Relaxed structures from a DFT study of Sr on Al's site in AlN (P63mc)

They can include metastable forms and reference structures, such as a clean host or a free molecule. Learned potentials proposed many of the starting structures, and made any amorphous part.

A periodic cell (Al149N150Sr, charge +1, net moment 2 μB), relaxed in DD-r2SCAN (23.6% exact exchange):
300
Lattice="15.468 0 0 -7.734 13.3956 0 0 0 14.8518" pbc="T T T"
Al 0.013 1.794 -0.001
Al 3.092 1.79 0
Al 6.172 1.783 -0.001
Al 9.176 1.89 0.034
Al 12.466 1.913 0.035
Al -1.527 4.497 0.004
Al 1.549 4.463 0
Al 4.634 4.462 0
Al 7.712 4.488 0.003
Al 10.825 4.492 -0.001
Al -0.009 7.128 0.006
Al 3.083 7.134 -0.001
Al 6.196 7.115 0.003
Al 4.677 9.681 0.034
Al 1.488 9.788 0.002
Al 7.755 9.809 -0.001
Al -6.15 12.504 0.004
Al -3.113 12.504 0.006
Al -0.06 12.47 0.002
Al 6.342 12.519 0.035
N -0.013 1.779 1.888
N 3.089 1.786 1.889
N 6.189 1.783 1.89
N 9.284 1.782 1.898
N 12.364 1.782 1.896
N -1.55 4.462 1.892
N 1.544 4.462 1.889
N 4.638 4.464 1.889
N 7.732 4.464 1.891
N 10.825 4.463 1.89
N -3.096 7.142 1.889
N -0.003 7.137 1.895
N 3.091 7.148 1.89
N 6.185 7.144 1.891
N 9.278 7.143 1.889
N -4.644 9.824 1.889
N -1.55 9.822 1.89
N 1.54 9.823 1.9
N 4.638 9.829 1.898
N 7.73 9.823 1.89
N -6.192 12.502 1.892
N -3.102 12.504 1.895
N -0.004 12.498 1.9
N 6.177 12.496 1.896
N 3.095 12.504 2.225
Al 1.545 0.893 2.478
Al 4.636 0.892 2.478
Al 7.727 0.881 2.492
Al 13.916 0.89 2.501
Al -0.001 3.572 2.478
Al 3.091 3.571 2.476
Al 6.183 3.57 2.477
Al 9.277 3.581 2.492
Al 12.371 3.583 2.494
Al 1.544 6.249 2.478
Al 4.636 6.249 2.477
Al -1.55 6.253 2.481
Al 7.734 6.252 2.48
Al 10.826 6.255 2.476
Al -3.095 8.93 2.474
Al -0.008 8.926 2.482
Al 3.08 8.931 2.492
Al 6.192 8.924 2.492
Al 9.283 8.928 2.476
Al -4.641 11.607 2.481
Al -1.555 11.606 2.482
Al 7.741 11.602 2.494
Al 10.82 0.909 2.583
Al 1.526 11.598 2.55
Al 4.65 11.596 2.583
N 1.544 0.893 4.365
N 4.637 0.894 4.366
N 7.735 0.893 4.381
N 10.825 0.936 4.448
N 13.915 0.89 4.385
N -0.002 3.57 4.365
N 3.091 3.571 4.364
N 6.184 3.572 4.365
N 9.276 3.576 4.375
N 12.375 3.575 4.376
N -1.55 6.25 4.367
N 1.545 6.249 4.366
N 4.639 6.25 4.365
N 7.733 6.251 4.366
N 10.825 6.251 4.364
N -3.097 8.929 4.364
N -0.006 8.923 4.371
N 3.093 8.932 4.381
N 6.187 8.925 4.375
N 9.279 8.93 4.364
N -4.644 11.608 4.367
N -1.556 11.609 4.371
N 1.51 11.589 4.434
N 4.675 11.587 4.448
N 7.736 11.61 4.376
Al 3.087 12.5 4.923
Al 0.003 1.789 4.955
Al 3.092 1.787 4.951
Al 6.181 1.788 4.952
Al 9.267 1.799 4.99
Al 12.38 1.8 4.993
Al -1.544 4.469 4.955
Al 1.547 4.464 4.951
Al 4.637 4.464 4.951
Al 7.726 4.468 4.953
Al 10.825 4.47 4.956
Al -3.096 7.145 4.951
Al -0.003 7.14 4.952
Al 3.091 7.139 4.952
Al 6.186 7.137 4.953
Al 9.28 7.144 4.951
Al -4.641 9.822 4.951
Al -1.551 9.821 4.952
Al 1.535 9.81 4.978
Al 4.644 9.806 4.99
Al 7.736 9.82 4.956
Al -6.183 12.504 4.955
Al -3.099 12.503 4.952
Al -0.018 12.5 4.978
Al 6.201 12.501 4.993
N 0.005 1.79 6.84
N 3.092 1.787 6.84
N 6.18 1.79 6.839
N -1.544 4.468 6.842
N 1.547 4.464 6.84
N 4.638 4.464 6.84
N 7.729 4.467 6.841
N 10.826 4.47 6.842
N -3.095 7.145 6.84
N -0.001 7.142 6.84
N 3.092 7.137 6.839
N 6.186 7.14 6.841
N 9.28 7.144 6.84
N -4.641 9.823 6.84
N -1.55 9.822 6.84
N 7.737 9.821 6.842
N -6.184 12.505 6.842
N -3.097 12.504 6.84
N 3.094 12.503 6.848
N 9.273 1.793 6.874
N 12.38 1.793 6.875
N 1.544 9.815 6.863
N 4.641 9.814 6.874
N -0.009 12.505 6.863
N 6.195 12.505 6.875
Al 1.55 0.895 7.425
Al 4.637 0.893 7.425
Al 7.719 0.896 7.428
Al 10.825 0.889 7.429
Al 13.934 0.901 7.429
Al 0.003 3.575 7.425
Al 3.093 3.572 7.425
Al 6.183 3.573 7.425
Al 9.277 3.585 7.427
Al 12.375 3.587 7.427
Al 1.545 6.249 7.425
Al 4.638 6.248 7.425
Al -1.547 6.255 7.424
Al 7.734 6.252 7.424
Al 10.827 6.256 7.425
Al -3.095 8.93 7.425
Al -0.009 8.926 7.427
Al 3.088 8.917 7.428
Al 6.196 8.921 7.427
Al 9.285 8.929 7.425
Al -4.638 11.608 7.424
Al -1.556 11.605 7.427
Al 1.546 11.61 7.423
Al 4.635 11.61 7.429
Al 7.747 11.604 7.427
N 1.549 0.894 9.316
N 4.638 0.894 9.315
N 7.72 0.897 9.31
N 10.827 0.893 9.346
N 13.936 0.902 9.31
N 0.002 3.575 9.316
N 3.093 3.572 9.316
N 6.184 3.573 9.316
N 9.279 3.589 9.311
N 12.376 3.59 9.312
N 1.545 6.249 9.315
N 4.639 6.249 9.316
N -1.547 6.256 9.312
N 7.736 6.253 9.313
N 10.828 6.257 9.315
N -3.094 8.931 9.316
N -0.008 8.927 9.313
N 3.09 8.917 9.31
N 6.2 8.921 9.311
N 9.285 8.929 9.315
N -4.637 11.608 9.312
N -1.554 11.605 9.313
N 1.549 11.611 9.329
N 4.64 11.61 9.346
N 7.75 11.603 9.312
Al 0.012 1.793 9.899
Al 3.095 1.788 9.899
Al 6.178 1.789 9.901
Al 9.255 1.804 9.861
Al 12.396 1.806 9.86
Al -1.54 4.476 9.894
Al 1.549 4.467 9.899
Al 4.638 4.464 9.899
Al 7.727 4.471 9.894
Al 10.826 4.476 9.894
Al -3.092 7.148 9.898
Al -0.001 7.144 9.897
Al 3.091 7.136 9.901
Al 6.188 7.136 9.894
Al 9.282 7.145 9.897
Al -4.637 9.824 9.898
Al -1.549 9.823 9.901
Al 1.542 9.81 9.882
Al 4.642 9.794 9.861
Al 7.742 9.818 9.894
Al -6.175 12.504 9.894
Al -3.095 12.503 9.897
Al -0.015 12.506 9.882
Al 3.085 12.498 9.907
Al 6.214 12.512 9.86
N 9.248 1.813 11.747
N 12.407 1.815 11.747
N 4.647 9.783 11.747
N 6.228 12.517 11.747
N 0.007 1.791 11.795
N 3.093 1.788 11.791
N 6.18 1.79 11.794
N -1.537 4.476 11.784
N 1.548 4.465 11.791
N 4.638 4.464 11.792
N 7.724 4.472 11.785
N 10.826 4.469 11.789
N -3.093 7.146 11.789
N 0.001 7.14 11.785
N 3.093 7.137 11.794
N 6.187 7.133 11.785
N 9.28 7.144 11.789
N -4.639 9.824 11.789
N -1.545 9.825 11.793
N 1.547 9.799 11.762
N 7.737 9.821 11.789
N -6.174 12.507 11.784
N -3.097 12.506 11.785
N -0.022 12.516 11.762
N 3.106 12.511 11.88
Al 10.826 0.977 12.205
Al 4.712 11.567 12.205
Al 13.93 0.899 12.345
Al 1.554 0.894 12.37
Al 4.636 0.892 12.373
Al 7.724 0.893 12.36
Al 0.003 3.579 12.37
Al 3.093 3.572 12.373
Al 6.182 3.574 12.373
Al 9.268 3.593 12.356
Al 12.386 3.599 12.353
Al 1.543 6.249 12.373
Al 4.639 6.247 12.373
Al -1.544 6.259 12.371
Al 7.735 6.252 12.369
Al 10.829 6.259 12.372
Al -3.092 8.932 12.375
Al -0.005 8.921 12.376
Al 3.088 8.923 12.36
Al 6.199 8.91 12.356
Al 9.288 8.928 12.372
Al -4.633 11.609 12.371
Al -1.558 11.611 12.376
Al 1.475 11.568 12.355
Al 7.763 11.607 12.353
N 10.825 1.362 14.102
N 5.045 11.373 14.102
N 1.309 11.473 14.18
N 1.543 0.891 14.267
N 4.632 0.894 14.267
N 7.738 0.887 14.265
N 13.898 0.88 14.262
N -0.004 3.571 14.267
N 3.09 3.571 14.265
N 6.185 3.571 14.268
N 9.262 3.623 14.254
N 12.393 3.633 14.251
N 1.543 6.245 14.267
N -1.55 6.255 14.263
N 4.638 6.25 14.268
N 7.737 6.254 14.262
N 10.827 6.262 14.264
N -3.1 8.927 14.265
N -0.032 8.882 14.265
N 3.09 8.938 14.265
N 6.222 8.89 14.254
N 9.289 8.926 14.264
N -4.64 11.605 14.263
N -1.605 11.607 14.265
N 7.796 11.596 14.251
Al -1.556 9.819 14.846
Sr 3.209 12.57 14.761
Al -3.094 7.149 14.85
Al 9.283 7.146 14.85
Al -4.636 9.822 14.85

A periodic cell (Al149N150Sr, net moment 1 μB), relaxed in DD-r2SCAN (23.6% exact exchange):
300
Lattice="15.468 0 0 -7.734 13.3956 0 0 0 14.8518" pbc="T T T"
Al 6.186 1.787 -0.001
Al 9.277 1.788 0.001
Al -1.547 4.465 0
Al 7.727 4.457 -0.001
Al 10.833 4.462 0.002
Al 0 7.144 0
Al -1.541 9.82 0.002
Al -3.09 12.513 -0.001
Al -0.003 12.504 0.001
N 7.281 10.085 1.705
N 9.284 6.824 1.784
N -4.361 9.98 1.784
N 0.002 1.785 1.892
N 3.094 1.79 1.891
N 6.188 1.785 1.889
N 9.279 1.778 1.89
N 12.37 1.786 1.887
N 7.702 4.402 1.888
N 10.859 4.407 1.89
N -1.539 4.461 1.893
N 1.549 4.464 1.889
N 4.637 4.462 1.891
N -3.092 7.143 1.89
N 0.007 7.139 1.893
N 3.096 7.142 1.892
N 6.2 7.153 1.887
N -1.481 9.824 1.89
N 1.544 9.827 1.887
N 4.568 9.838 1.875
N -6.188 12.487 1.887
N 0.005 12.508 1.89
N 3.08 12.51 1.888
N -3.055 12.561 1.888
N 6.139 12.557 1.875
Sr 9.148 9.007 2.427
Al 1.555 0.898 2.473
Al 4.651 0.915 2.482
Al 7.732 0.894 2.474
Al 10.822 0.898 2.473
Al 13.906 0.929 2.479
Al 0.006 3.575 2.476
Al 3.091 3.573 2.476
Al 6.173 3.551 2.482
Al 9.283 3.564 2.468
Al 12.389 3.559 2.481
Al 1.547 6.245 2.476
Al 4.64 6.241 2.473
Al 7.736 6.169 2.469
Al 10.84 6.19 2.469
Al -1.546 6.251 2.474
Al -3.034 8.95 2.469
Al 0.019 8.924 2.481
Al 3.054 8.925 2.479
Al 6.029 8.905 2.499
Al -4.569 11.648 2.469
Al -1.539 11.611 2.468
Al 1.54 11.611 2.473
Al 4.614 11.624 2.472
Al 7.676 11.759 2.499
N 1.548 0.884 4.365
N 4.641 0.898 4.373
N 7.734 0.893 4.366
N 10.83 0.892 4.366
N 13.923 0.891 4.368
N 0.004 3.569 4.366
N 3.094 3.572 4.366
N 6.183 3.569 4.373
N 9.282 3.571 4.366
N 12.383 3.566 4.372
N -1.545 6.25 4.368
N 1.551 6.249 4.366
N 7.74 6.248 4.371
N 10.828 6.246 4.373
N 4.648 6.255 4.365
N -3.089 8.932 4.373
N 0.009 8.926 4.372
N 3.096 8.929 4.368
N 6.196 8.936 4.366
N -4.635 11.605 4.371
N -1.545 11.609 4.366
N 1.548 11.608 4.366
N 4.642 11.608 4.365
N 7.733 11.599 4.366
N 9.28 8.93 4.757
Al 9.28 1.786 4.949
Al 0 12.502 4.949
Al 0.004 1.785 4.952
Al 3.095 1.786 4.952
Al 6.189 1.785 4.956
Al 12.373 1.785 4.956
Al -1.544 4.465 4.952
Al 1.548 4.464 4.952
Al 4.641 4.464 4.952
Al 7.735 4.459 4.955
Al 10.832 4.461 4.953
Al -3.096 7.146 4.953
Al 0.002 7.141 4.952
Al 3.096 7.141 4.952
Al 6.2 7.138 4.962
Al 9.289 7.117 5.035
Al -4.613 9.83 5.035
Al -1.541 9.822 4.953
Al 1.547 9.824 4.956
Al 4.634 9.827 4.965
Al -6.176 12.494 4.962
Al -3.088 12.505 4.955
Al 3.09 12.505 4.951
Al 6.18 12.506 4.965
Al 7.717 9.833 5.069
N 0.001 1.786 6.841
N 3.093 1.787 6.841
N 6.189 1.785 6.844
N 9.281 1.784 6.839
N 12.375 1.783 6.843
N -1.543 4.463 6.841
N 1.548 4.464 6.841
N 4.639 4.465 6.841
N 7.73 4.457 6.846
N 10.833 4.455 6.845
N 0.004 7.142 6.841
N 3.094 7.143 6.841
N -1.536 9.823 6.845
N 1.549 9.824 6.843
N 4.635 9.822 6.849
N -3.089 12.51 6.846
N 0.002 12.503 6.839
N 3.094 12.502 6.84
N 6.185 12.508 6.849
N -3.093 7.143 6.851
N 6.19 7.147 6.854
N 9.282 7.092 6.915
N -4.594 9.848 6.915
N 7.688 9.85 6.929
N -6.189 12.498 6.854
Al 1.548 0.896 7.426
Al 4.642 0.896 7.427
Al 7.735 0.892 7.425
Al 10.826 0.893 7.425
Al 13.92 0.899 7.428
Al 0.002 3.573 7.426
Al 3.093 3.572 7.427
Al 6.185 3.568 7.427
Al 9.282 3.569 7.425
Al 12.378 3.569 7.426
Al -1.544 6.249 7.424
Al 1.547 6.249 7.426
Al 4.638 6.249 7.426
Al 0.004 8.928 7.426
Al 3.088 8.927 7.428
Al 9.287 8.927 7.366
Al -1.544 11.61 7.425
Al 1.546 11.61 7.425
Al 4.637 11.611 7.43
Al 7.729 6.235 7.455
Al 10.839 6.235 7.453
Al -3.074 8.928 7.453
Al 6.169 8.927 7.467
Al -4.629 11.622 7.455
Al 7.727 11.627 7.467
N 1.547 0.9 9.314
N 4.64 0.896 9.316
N 7.734 0.893 9.316
N 10.826 0.893 9.315
N 13.92 0.898 9.316
N 0.001 3.572 9.316
N 3.092 3.573 9.316
N 6.184 3.57 9.316
N 9.28 3.569 9.314
N 12.377 3.571 9.315
N -1.541 6.247 9.313
N 1.547 6.25 9.316
N 4.634 6.247 9.314
N 7.726 6.244 9.339
N 10.836 6.244 9.337
N -3.083 8.926 9.337
N 0.002 8.928 9.315
N 3.089 8.928 9.316
N 6.175 8.927 9.349
N 9.279 8.931 9.303
N -4.638 11.62 9.339
N -1.544 11.611 9.314
N 1.545 11.61 9.315
N 4.635 11.612 9.316
N 7.731 11.621 9.349
Al 0 1.789 9.9
Al 3.094 1.788 9.9
Al 6.187 1.786 9.9
Al 9.279 1.786 9.901
Al 12.372 1.788 9.899
Al -1.546 4.465 9.9
Al 1.547 4.465 9.901
Al 4.639 4.463 9.9
Al 7.733 4.456 9.903
Al 10.828 4.458 9.902
Al -3.084 7.139 9.903
Al 0.001 7.143 9.9
Al 3.091 7.142 9.9
Al 6.178 7.134 9.904
Al 9.282 7.151 9.892
Al -4.645 9.819 9.892
Al -1.54 9.826 9.902
Al 1.543 9.824 9.899
Al 4.627 9.828 9.902
Al 7.742 9.818 9.898
Al -6.183 12.516 9.904
Al -3.086 12.507 9.903
Al -0.001 12.504 9.901
Al 3.088 12.506 9.901
Al 6.176 12.512 9.902
N -0.001 1.789 11.791
N 3.094 1.789 11.79
N 6.187 1.786 11.788
N 9.278 1.786 11.791
N 12.37 1.789 11.788
N -1.546 4.464 11.79
N 1.546 4.465 11.792
N 4.638 4.464 11.79
N 7.733 4.455 11.787
N 10.826 4.456 11.786
N -3.084 7.138 11.782
N 0.001 7.144 11.79
N 3.09 7.143 11.791
N 6.175 7.134 11.783
N 9.28 7.149 11.797
N -4.645 9.821 11.797
N -1.54 9.829 11.786
N 1.542 9.826 11.788
N 4.622 9.832 11.785
N 7.733 9.824 11.813
N -6.185 12.518 11.783
N -3.086 12.508 11.787
N -0.001 12.504 11.791
N 3.086 12.506 11.79
N 6.17 12.514 11.785
Al 6.161 8.92 12.333
Al 7.73 11.637 12.333
Al 1.548 0.902 12.377
Al 4.642 0.896 12.374
Al 7.732 0.894 12.376
Al 10.824 0.897 12.375
Al 13.916 0.904 12.37
Al -0.001 3.575 12.376
Al 3.093 3.572 12.376
Al 6.185 3.569 12.374
Al 9.28 3.571 12.378
Al 12.374 3.574 12.374
Al -1.544 6.25 12.378
Al 4.633 6.246 12.377
Al 7.726 6.243 12.355
Al 10.838 6.245 12.355
Al 1.544 6.251 12.376
Al -3.083 8.925 12.355
Al -0.002 8.93 12.374
Al 3.081 8.929 12.37
Al 9.287 8.926 12.397
Al -4.638 11.62 12.355
Al -1.546 11.61 12.378
Al 1.542 11.611 12.375
Al 4.63 11.615 12.37
N 7.708 6.235 14.231
N 10.852 6.236 14.229
N -3.069 8.916 14.229
N 6.14 8.917 14.216
N -4.64 11.64 14.231
N 7.721 11.657 14.216
N 1.546 0.901 14.27
N 4.64 0.901 14.261
N 7.732 0.894 14.266
N 10.825 0.896 14.266
N 13.916 0.909 14.259
N 0.001 3.574 14.267
N 3.092 3.573 14.267
N 6.18 3.568 14.261
N 9.28 3.573 14.269
N 12.379 3.571 14.261
N -1.541 6.248 14.268
N 1.546 6.249 14.267
N 4.633 6.248 14.27
N 0.003 8.926 14.261
N 3.077 8.926 14.259
N 9.266 8.939 14.342
N -1.548 11.609 14.269
N 1.543 11.61 14.266
N 4.633 11.614 14.263
Al 7.661 9.865 14.675
Al -0.002 1.791 14.849
Al 3.097 1.789 14.849
Al 12.369 1.794 14.848
Al 1.546 4.465 14.849
Al 4.639 4.461 14.849
Al -3.093 7.144 14.844
Al 3.088 7.143 14.849
Al 6.185 7.14 14.83
Al 9.284 7.067 14.824
Al 1.537 9.824 14.848
Al 4.611 9.825 14.829
Al -4.572 9.859 14.824
Al -6.184 12.506 14.83
Al 3.083 12.508 14.85
Al 6.171 12.527 14.829

A periodic cell (Al149N150Sr, charge -1), relaxed in DD-r2SCAN (23.6% exact exchange):
300
Lattice="15.468 0 0 -7.734 13.3956 0 0 0 14.8518" pbc="T T T"
Al -0.003 1.787 0
Al 3.093 1.787 0
Al 6.185 1.787 0.001
Al 9.279 1.786 0.003
Al 12.374 1.787 0.001
Al -1.548 4.464 0
Al 1.545 4.465 -0.001
Al 4.639 4.464 0
Al 7.726 4.461 0
Al 10.833 4.461 0
Al 0 7.145 0
Al 3.091 7.145 0
Al -1.541 9.82 0
Al 1.545 9.822 0.001
Al 4.632 9.82 0
Al -3.094 12.511 0
Al -0.001 12.503 0.003
Al 3.092 12.503 0.003
Al 6.185 12.511 0
N 9.279 6.767 1.754
N -4.314 10.013 1.753
N 7.406 10.012 1.754
N 0.001 1.793 1.894
N 3.09 1.793 1.894
N 6.186 1.786 1.891
N 9.279 1.776 1.892
N 12.372 1.786 1.891
N 7.695 4.393 1.889
N 10.864 4.393 1.889
N -1.541 4.464 1.894
N 1.545 4.465 1.89
N 4.632 4.464 1.894
N -3.101 7.148 1.888
N 0.003 7.139 1.894
N 3.088 7.139 1.894
N 6.191 7.148 1.888
N -1.466 9.827 1.889
N 1.546 9.824 1.891
N 4.557 9.827 1.889
N -6.189 12.496 1.888
N 0.008 12.508 1.892
N 3.083 12.508 1.892
N -3.051 12.572 1.889
N 6.142 12.572 1.889
Al 1.545 0.889 2.472
Al 4.647 0.92 2.481
Al 7.732 0.894 2.473
Al 10.827 0.894 2.473
Al 13.912 0.92 2.482
Al 0.004 3.575 2.476
Al 3.087 3.575 2.476
Al 6.167 3.552 2.481
Al 9.279 3.563 2.465
Al 12.392 3.552 2.482
Al 1.545 6.246 2.476
Al 7.723 6.171 2.457
Al 10.835 6.171 2.457
Al -1.552 6.254 2.472
Al 4.643 6.254 2.472
Al 0.026 8.924 2.482
Al 3.065 8.924 2.482
Sr 9.28 8.931 2.504
Al -3.021 8.963 2.456
Al 6.112 8.963 2.457
Al -1.54 11.614 2.465
Al 1.545 11.609 2.473
Al 4.631 11.614 2.465
Al -4.577 11.658 2.456
Al 7.668 11.658 2.457
N 1.545 0.89 4.368
N 4.638 0.901 4.374
N 7.731 0.894 4.367
N 10.828 0.894 4.367
N 13.92 0.901 4.374
N 0.001 3.574 4.368
N 3.09 3.574 4.368
N 6.179 3.569 4.374
N 9.279 3.572 4.365
N 12.38 3.569 4.374
N 1.545 6.249 4.368
N -1.551 6.253 4.367
N 4.642 6.253 4.368
N 7.739 6.25 4.367
N 10.82 6.25 4.367
N -3.097 8.937 4.367
N 0.005 8.926 4.374
N 3.086 8.926 4.374
N 6.188 8.937 4.367
N -4.637 11.605 4.367
N -1.548 11.61 4.365
N 1.545 11.608 4.367
N 4.638 11.61 4.365
N 7.728 11.605 4.367
Al 9.279 1.786 4.947
Al -3.104 7.15 4.948
Al 6.195 7.15 4.948
N 9.279 8.931 4.855
Al -6.189 12.492 4.948
Al -0.001 12.503 4.947
Al 3.092 12.503 4.947
Al 0.001 1.787 4.951
Al 3.09 1.787 4.951
Al 6.186 1.786 4.956
Al 12.372 1.786 4.956
Al -1.547 4.467 4.951
Al 1.545 4.465 4.953
Al 4.638 4.467 4.951
Al 7.73 4.463 4.95
Al 10.828 4.463 4.951
Al -0.002 7.142 4.951
Al 3.093 7.142 4.951
Al -1.545 9.823 4.95
Al 1.545 9.824 4.956
Al 4.635 9.823 4.951
Al -3.094 12.506 4.95
Al 6.184 12.506 4.951
Al 9.279 7.106 5.057
Al -4.609 9.843 5.057
Al 7.7 9.843 5.057
N -0.001 1.789 6.842
N 3.092 1.789 6.842
N 6.188 1.785 6.844
N 9.279 1.784 6.839
N 12.371 1.785 6.844
N -1.546 4.464 6.842
N 1.545 4.465 6.843
N 4.637 4.464 6.842
N 7.726 4.455 6.844
N 10.833 4.455 6.844
N -3.096 7.145 6.849
N 0.001 7.143 6.842
N 3.09 7.143 6.842
N 6.187 7.145 6.849
N -1.536 9.823 6.844
N 1.545 9.826 6.844
N 4.627 9.823 6.844
N -6.189 12.501 6.849
N -3.089 12.513 6.844
N 0 12.504 6.839
N 3.09 12.504 6.839
N 6.18 12.514 6.844
N 9.279 7.073 6.928
N -4.58 9.859 6.928
N 7.671 9.859 6.928
Al 9.279 8.931 7.314
Al 1.545 0.895 7.423
Al 4.641 0.898 7.425
Al 7.734 0.892 7.425
Al 10.825 0.892 7.425
Al 13.918 0.898 7.425
Al 0 3.573 7.427
Al 3.091 3.573 7.427
Al 6.182 3.568 7.425
Al 9.279 3.57 7.423
Al 12.376 3.568 7.426
Al -1.547 6.251 7.423
Al 1.545 6.25 7.427
Al 4.638 6.251 7.423
Al 0.004 8.93 7.425
Al 3.087 8.93 7.425
Al -1.546 11.611 7.423
Al 1.545 11.611 7.425
Al 4.637 11.611 7.423
Al 7.72 6.232 7.458
Al 10.839 6.232 7.458
Al -3.072 8.929 7.458
Al 6.163 8.929 7.458
Al -4.631 11.63 7.458
Al 7.722 11.63 7.458
N 1.545 0.902 9.312
N 4.64 0.897 9.315
N 7.733 0.893 9.316
N 10.825 0.893 9.316
N 13.919 0.897 9.315
N 0 3.573 9.316
N 3.091 3.573 9.316
N 6.182 3.57 9.315
N 9.279 3.568 9.313
N 12.376 3.57 9.315
N -1.541 6.247 9.312
N 4.632 6.247 9.312
N 7.721 6.242 9.339
N 10.838 6.242 9.339
N 1.545 6.25 9.316
N -3.081 8.925 9.339
N 0.003 8.929 9.315
N 3.088 8.929 9.315
N 6.171 8.925 9.339
N 9.279 8.931 9.277
N -4.639 11.625 9.339
N -1.545 11.612 9.313
N 1.545 11.611 9.316
N 4.636 11.612 9.313
N 7.73 11.625 9.339
Al -0.001 1.788 9.901
Al 3.092 1.788 9.901
Al 6.186 1.786 9.901
Al 9.279 1.785 9.902
Al 12.373 1.786 9.901
Al -1.547 4.465 9.901
Al 1.545 4.465 9.902
Al 4.638 4.465 9.901
Al 7.732 4.457 9.904
Al 10.827 4.457 9.904
Al -3.085 7.139 9.904
Al 0 7.144 9.901
Al 3.091 7.144 9.901
Al 6.175 7.139 9.904
Al 9.279 7.157 9.881
Al -4.653 9.817 9.881
Al -1.54 9.827 9.903
Al 1.546 9.824 9.901
Al 4.631 9.827 9.903
Al 7.744 9.817 9.881
Al -6.189 12.515 9.904
Al -3.088 12.508 9.903
Al 0 12.503 9.902
Al 3.091 12.503 9.902
Al 6.179 12.508 9.903
N -0.002 1.788 11.79
N 3.092 1.788 11.79
N 6.187 1.786 11.789
N 9.279 1.784 11.792
N 12.372 1.786 11.789
N -1.546 4.464 11.79
N 1.545 4.465 11.792
N 4.637 4.464 11.79
N 7.733 4.452 11.785
N 10.826 4.452 11.785
N -3.083 7.137 11.779
N 0.001 7.144 11.79
N 3.09 7.144 11.79
N 6.173 7.137 11.779
N 9.279 7.149 11.787
N -4.645 9.821 11.787
N -1.537 9.83 11.785
N 1.546 9.825 11.789
N 4.628 9.83 11.785
N 7.736 9.821 11.787
N -6.189 12.517 11.779
N -3.084 12.509 11.785
N 0.001 12.504 11.792
N 3.09 12.504 11.792
N 6.175 12.509 11.785
Al 7.724 6.246 12.35
Al 10.835 6.246 12.35
Al -3.086 8.926 12.35
Al 6.177 8.926 12.35
Al -4.641 11.62 12.35
Al 7.732 11.62 12.35
Al 1.545 0.896 12.38
Al 4.64 0.895 12.376
Al 7.732 0.893 12.378
Al 10.827 0.893 12.378
Al 13.919 0.895 12.376
Al -0.002 3.572 12.378
Al 3.093 3.572 12.378
Al 6.185 3.571 12.376
Al 9.279 3.571 12.379
Al 12.374 3.571 12.376
Al -1.545 6.25 12.38
Al 4.636 6.25 12.38
Al 1.545 6.252 12.378
Al 0.001 8.931 12.376
Al 3.09 8.931 12.376
Al 9.279 8.931 12.403
Al -1.547 11.611 12.379
Al 1.545 11.609 12.378
Al 4.637 11.611 12.379
N 7.703 6.231 14.22
N 10.855 6.231 14.22
N -3.062 8.916 14.22
N 6.153 8.916 14.221
N -4.638 11.645 14.22
N 7.729 11.645 14.22
N 1.545 0.902 14.269
N 4.64 0.902 14.261
N 7.732 0.893 14.267
N 10.826 0.893 14.267
N 13.919 0.902 14.261
N 0 3.573 14.267
N 3.091 3.573 14.267
N 6.179 3.567 14.261
N 9.279 3.571 14.269
N 12.38 3.567 14.261
N -1.541 6.247 14.269
N 1.545 6.25 14.267
N 4.631 6.247 14.269
N 0.007 8.927 14.261
N 3.084 8.927 14.261
N 9.279 8.931 14.324
N -1.547 11.611 14.269
N 1.545 11.609 14.267
N 4.638 11.61 14.269
Al -3.098 7.146 14.837
Al 6.188 7.146 14.837
Al 9.279 7.072 14.812
Al -4.579 9.86 14.812
Al 7.67 9.86 14.812
Al -6.189 12.5 14.837
